Relaxed structures: P63/mmc Zr(10-11) on I4/mcm KN3(001)

6 cells of Zr(10-11) on 3 of KN3(001), with [2-1-1-3] along [010]; the film is strained by +1.2% and −4.3% in the plane and +1.7% along its normal. The learned potential PET-MAD placed the film on the substrate, for up to three pairs of terminations. DFT then relaxed up to 6 Å on each side of the interface, with the rest of the substrate held and the rest of the film rigid, and the same atoms of each slab alone.

The interface (K36N108Zr60), relaxed in r2SCAN+rVV10:
204
Lattice="6.0584 0 0 0 18.1753 0 0 0 46.08" pbc="T T F"
N 5.23 3.86 6.846
N 5.23 9.919 6.846
N 5.23 15.977 6.846
N 0.84 2.202 6.86
N 0.008 3.033 6.852
N 0.84 8.26 6.86
N 0.008 9.091 6.852
N 0.84 14.319 6.86
N 0.008 15.149 6.852
K 6.056 0.003 8.272
K 3.036 3.035 8.276
K 6.056 6.061 8.272
K 3.036 9.093 8.276
K 6.056 12.119 8.272
K 3.036 15.151 8.276
N 5.229 2.196 9.987
N 6.057 3.029 9.983
N 0.827 3.861 9.983
N 5.229 8.254 9.987
N 6.057 9.087 9.983
N 0.827 9.92 9.983
N 5.229 14.312 9.987
N 6.057 15.146 9.983
N 0.827 15.978 9.983
N 3.033 0.002 10.077
N 2.201 0.833 10.072
N 3.862 5.228 10.066
N 3.033 6.061 10.077
N 2.201 6.891 10.072
N 3.862 11.286 10.066
N 3.033 12.119 10.077
N 2.201 12.949 10.072
N 3.862 17.345 10.066
K 0 0.005 11.789
K 3.028 3.033 11.79
K 0 6.063 11.789
K 3.028 9.091 11.79
K 0 12.122 11.789
K 3.028 15.15 11.79
N 3.029 0 13.532
N 3.865 0.836 13.532
N 0.836 2.193 13.532
N 0 3.029 13.532
N 5.223 3.865 13.532
N 2.193 5.223 13.532
N 3.029 6.058 13.532
N 3.865 6.894 13.532
N 0.836 8.252 13.532
N 0 9.088 13.532
N 5.223 9.923 13.532
N 2.193 11.281 13.532
N 3.029 12.117 13.532
N 3.865 12.952 13.532
N 0.836 14.31 13.532
N 0 15.146 13.532
N 5.223 15.982 13.532
N 2.193 17.34 13.532
K 0 0 15.259
K 3.029 3.029 15.259
K 0 6.058 15.259
K 3.029 9.088 15.259
K 0 12.117 15.259
K 3.029 15.146 15.259
N 3.029 0 16.986
N 2.193 0.836 16.986
N 5.223 2.193 16.986
N 0 3.029 16.986
N 0.836 3.865 16.986
N 3.865 5.223 16.986
N 3.029 6.058 16.986
N 2.193 6.894 16.986
N 5.223 8.252 16.986
N 0 9.088 16.986
N 0.836 9.923 16.986
N 3.865 11.281 16.986
N 3.029 12.117 16.986
N 2.193 12.952 16.986
N 5.223 14.31 16.986
N 0 15.146 16.986
N 0.836 15.982 16.986
N 3.865 17.34 16.986
K 0 0 18.713
K 3.029 3.029 18.713
K 0 6.058 18.713
K 3.029 9.088 18.713
K 0 12.117 18.713
K 3.029 15.146 18.713
N 3.029 0 20.439
N 3.865 0.836 20.439
N 0.836 2.193 20.439
N 0 3.029 20.439
N 5.223 3.865 20.439
N 2.193 5.223 20.439
N 3.029 6.058 20.439
N 3.865 6.894 20.439
N 0.836 8.252 20.439
N 0 9.088 20.439
N 5.223 9.923 20.439
N 2.193 11.281 20.439
N 3.029 12.117 20.439
N 3.865 12.952 20.439
N 0.836 14.31 20.439
N 0 15.146 20.439
N 5.223 15.982 20.439
N 2.193 17.34 20.439
K 3.027 3.038 22.138
K 6.053 12.126 22.121
K 6.056 0.027 22.171
K 0.023 6.084 22.187
K 3.028 9.071 22.2
K 3.005 15.178 22.155
N 3.858 5.265 23.758
N 3.816 11.329 23.839
N 5.177 14.382 23.833
N 3.844 17.41 23.82
N 3.003 0.056 23.859
N 2.162 0.877 23.9
N 5.224 2.216 23.89
N 6.053 3.051 23.885
N 0.824 3.886 23.884
N 3.034 6.095 23.886
N 6.052 9.11 23.92
N 0.824 9.947 23.89
N 2.996 12.174 23.867
N 2.177 13.018 23.898
N 6.012 15.21 23.866
N 0.787 16.038 23.907
N 2.208 6.925 24.012
N 5.225 8.275 23.956
K 5.995 12.189 25.43
K 3.043 3.106 25.522
K 2.957 15.398 25.641
K 5.992 0.039 25.732
K 0.002 6.002 25.711
K 3.007 9.233 25.759
N 4.007 5.157 27.216
N 3.068 17.754 27.333
N 2.845 4.785 27.757
N 4.221 0.259 27.853
N 4.202 1.672 27.942
N 0.215 12.254 28.028
N 3.245 11.199 28.084
Zr 2.305 1.036 28.749
Zr 4.539 3.59 28.754
Zr 3.801 6.533 28.918
Zr 5.696 10.478 28.917
Zr 1.933 12.71 29.027
Zr 4.965 13.507 28.972
Zr 3.772 16.479 29.035
Zr 1.479 4.27 29.139
N 5.758 5.452 29.227
Zr 0.624 7.364 29.186
N 3.878 11.592 29.312
Zr 2.717 9.612 29.433
Zr 0.818 16.023 29.43
Zr 5.532 0.697 29.593
Zr 5.753 5.466 31.475
Zr 5.061 8.545 31.516
Zr 3.982 11.604 31.484
Zr 2.975 14.653 31.528
Zr 2.142 17.664 31.472
Zr 0.893 2.466 31.611
Zr 3.937 1.958 31.799
Zr 2.031 7.676 31.847
Zr 0.959 10.875 31.768
Zr 2.8 4.777 31.934
Zr 6.034 13.881 31.852
Zr 5.153 16.872 31.901
Zr 0.182 0.644 33.99
Zr 5.23 3.673 33.99
Zr 4.221 6.702 33.99
Zr 3.211 9.732 33.99
Zr 2.201 12.761 33.99
Zr 1.192 15.79 33.99
Zr 2.244 2.897 34.382
Zr 1.234 5.926 34.382
Zr 0.224 8.955 34.382
Zr 5.273 11.985 34.382
Zr 4.263 15.014 34.382
Zr 3.253 18.043 34.382
Zr 4.514 1.796 36.454
Zr 3.504 4.825 36.454
Zr 2.495 7.855 36.454
Zr 1.485 10.884 36.454
Zr 0.475 13.913 36.454
Zr 5.524 16.942 36.454
Zr 1.462 1.168 36.953
Zr 0.452 4.197 36.953
Zr 5.501 7.227 36.953
Zr 4.491 10.256 36.953
Zr 3.482 13.285 36.953
Zr 2.472 16.314 36.953
Zr 3.899 0.02 38.867
Zr 2.89 3.049 38.867
Zr 1.88 6.079 38.867
Zr 0.87 9.108 38.867
Zr 5.919 12.137 38.867
Zr 4.909 15.166 38.867
Zr 5.823 2.394 39.251
Zr 4.813 5.424 39.251
Zr 3.804 8.453 39.251
Zr 2.794 11.482 39.251
Zr 1.784 14.511 39.251
Zr 0.774 17.541 39.251

The strained slab of P63/mmc Zr(10-11) alone (Zr60), relaxed in r2SCAN+rVV10:
60
Lattice="6.0584 0 0 0 18.1753 0 0 0 24" pbc="T T F"
Zr 2.578 1.443 6.907
Zr 1.569 4.472 6.908
Zr 0.557 7.5 6.907
Zr 5.606 10.53 6.907
Zr 4.598 13.56 6.908
Zr 3.588 16.588 6.908
Zr 5.558 0.776 7.304
Zr 4.548 3.805 7.301
Zr 3.539 6.833 7.303
Zr 2.529 9.862 7.305
Zr 1.519 12.892 7.302
Zr 0.51 15.92 7.303
Zr 0.921 2.628 9.264
Zr 5.969 5.657 9.264
Zr 4.959 8.687 9.263
Zr 3.95 11.717 9.264
Zr 2.94 14.745 9.264
Zr 1.931 17.774 9.263
Zr 3.95 1.954 9.699
Zr 2.94 4.983 9.7
Zr 1.929 8.011 9.699
Zr 0.921 11.041 9.699
Zr 5.969 14.071 9.699
Zr 4.96 17.1 9.699
Zr 0.136 0.829 11.8
Zr 5.184 3.858 11.8
Zr 4.175 6.887 11.8
Zr 3.165 9.916 11.8
Zr 2.155 12.945 11.8
Zr 1.145 15.975 11.8
Zr 3.207 0.052 12.193
Zr 2.198 3.082 12.193
Zr 1.188 6.111 12.193
Zr 0.178 9.14 12.193
Zr 5.227 12.169 12.193
Zr 4.217 15.198 12.193
Zr 4.468 1.981 14.264
Zr 3.458 5.01 14.264
Zr 2.449 8.039 14.264
Zr 1.439 11.069 14.264
Zr 0.429 14.098 14.264
Zr 5.478 17.127 14.264
Zr 1.416 1.353 14.764
Zr 0.406 4.382 14.764
Zr 5.455 7.411 14.764
Zr 4.445 10.441 14.764
Zr 3.436 13.47 14.764
Zr 2.426 16.499 14.764
Zr 3.853 0.205 16.678
Zr 2.844 3.234 16.678
Zr 1.834 6.263 16.678
Zr 0.824 9.293 16.678
Zr 5.873 12.322 16.678
Zr 4.863 15.351 16.678
Zr 5.777 2.579 17.062
Zr 4.767 5.608 17.062
Zr 3.757 8.638 17.062
Zr 2.748 11.667 17.062
Zr 1.738 14.696 17.062
Zr 0.728 17.725 17.062
